Relaxed crystal structures

BeO (I41md), relaxed in r2SCAN:
{"group": "I4_1md", "cell": {"a": 2.753, "c": 9.134}, "sites": [["Be", "4a", 0, 0, 0], ["O", "4a", 0, 0, 0.1693]]}

BeO (Fdd2), relaxed in r2SCAN:
{"group": "Fdd2", "cell": {"a": 4.77, "b": 2.901, "c": 9.056}, "sites": [["Be", "8a", 0, 0, 0], ["O", "8a", 0, 0, 0.1722]]}

BeO (P6222), relaxed in r2SCAN:
{"group": "P6_222", "cell": {"a": 2.656, "c": 6.342}, "sites": [["Be", "3c", 0.5, 0, 0], ["O", "3d", 0.5, 0, 0.5]]}

BeO (Pnma), relaxed in r2SCAN:
{"group": "Pnma", "cell": {"a": 4.943, "b": 2.745, "c": 4.521}, "sites": [["Be", "4c", 0.1625, 0.25, 0.5891], ["O", "4c", 0.8136, 0.25, 0.603]]}
